Relaxed crystal structures

Lu2OsIr (Fm-3m), no spin, relaxed in PBE:
{"group": "Fm-3m", "cell": {"a": 6.697}, "sites": [["Lu", "8c", 0.25, 0.25, 0.25], ["Ir", "4a", 0, 0, 0], ["Os", "4b", 0.5, 0.5, 0.5]]}

Lu5Ir3 (P63/mcm), relaxed in PBE:
{"group": "P6_3/mcm", "cell": {"a": 8.209, "c": 6.038}, "sites": [["Lu", "4d", "1/3", "2/3", 0], ["Lu", "6g", 0.2627, 0, 0.25], ["Ir", "6g", 0.6118, 0, 0.25]]}

LuIr2 (P63/mmc), relaxed in PBE:
{"group": "P6_3/mmc", "cell": {"a": 5.316, "c": 8.634}, "sites": [["Lu", "4f", "1/3", "2/3", 0.0668], ["Ir", "2a", 0, 0, 0], ["Ir", "6h", 0.8296, 0.6592, 0.25]]}

LuIr5 (F-43m), relaxed in PBE:
{"group": "F-43m", "cell": {"a": 7.364}, "sites": [["Lu", "4a", 0, 0, 0], ["Ir", "4c", 0.25, 0.25, 0.25], ["Ir", "16e", 0.6242, 0.6242, 0.6242]]}

LuIr3 (R-3m), relaxed in PBE:
{"group": "R-3m", "cell": {"a": 5.267, "c": 26.21}, "sites": [["Lu", "3a", 0, 0, 0], ["Lu", "6c", 0, 0, 0.1393], ["Ir", "3b", 0, 0, 0.5], ["Ir", "6c", 0, 0, 0.3331], ["Ir", "18h", 0.5001, 0.4999, 0.0827]]}

LaIr3 (R-3m), no spin, relaxed in PBE:
{"group": "R-3m", "cell": {"a": 5.413, "c": 26.693}, "sites": [["La", "3a", 0, 0, 0], ["La", "6c", 0, 0, 0.1396], ["Ir", "3b", 0, 0, 0.5], ["Ir", "6c", 0, 0, 0.3315], ["Ir", "18h", 0.4976, 0.5024, 0.0801]]}

LuIr2 (R-3m), relaxed in PBE:
{"group": "R-3m", "cell": {"a": 5.317, "c": 38.887}, "sites": [["Lu", "6c", 0, 0, 0.0406], ["Lu", "6c", 0, 0, 0.1819], ["Lu", "6c", 0, 0, 0.2647], ["Ir", "3b", 0, 0, 0.5], ["Ir", "6c", 0, 0, 0.3895], ["Ir", "9e", 0.5, 0, 0], ["Ir", "18h", 0.5042, 0.4958, 0.2218]]}

LuIr3 (P63/mmc), relaxed in PBE:
{"group": "P6_3/mmc", "cell": {"a": 5.737, "c": 4.596}, "sites": [["Lu", "2c", "1/3", "2/3", 0.25], ["Ir", "6h", 0.8396, 0.6792, 0.25]]}

LuIr2 (I4/mmm), relaxed in PBE:
{"group": "I4/mmm", "cell": {"a": 3.45, "c": 9.395}, "sites": [["Lu", "2a", 0, 0, 0], ["Ir", "4e", 0, 0, 0.3019]]}

LuIr7 (Fm-3m), relaxed in PBE:
{"group": "Fm-3m", "cell": {"a": 7.871}, "sites": [["Lu", "4a", 0, 0, 0], ["Ir", "4b", 0.5, 0.5, 0.5], ["Ir", "24d", 0, 0.25, 0.25]]}

LuIr8 (I4/mmm), relaxed in PBE:
{"group": "I4/mmm", "cell": {"a": 8.384, "c": 3.925}, "sites": [["Lu", "2a", 0, 0, 0], ["Ir", "8h", 0.3254, 0.3254, 0], ["Ir", "8i", 0.3347, 0, 0]]}
